Relaxed crystal structures

Ti3AlC (P4/mbm), relaxed in r2SCAN:
{"group": "P4/mbm", "cell": {"a": 5.886, "c": 4.175}, "sites": [["Ti", "2a", 0, 0, 0], ["Ti", "4h", 0.2639, 0.7639, 0.5], ["Al", "2d", 0, 0.5, 0], ["C", "2b", 0, 0, 0.5]]}

Mg2Ti5C3 (R-3m), relaxed in r2SCAN:
{"group": "R-3m", "cell": {"a": 3.093, "c": 52.216}, "sites": [["Mg", "6c", 0, 0, 0.0953], ["Ti", "3a", 0, 0, 0], ["Ti", "6c", 0, 0, 0.1882], ["Ti", "6c", 0, 0, 0.2885], ["C", "3b", 0, 0, 0.5], ["C", "6c", 0, 0, 0.3582]]}
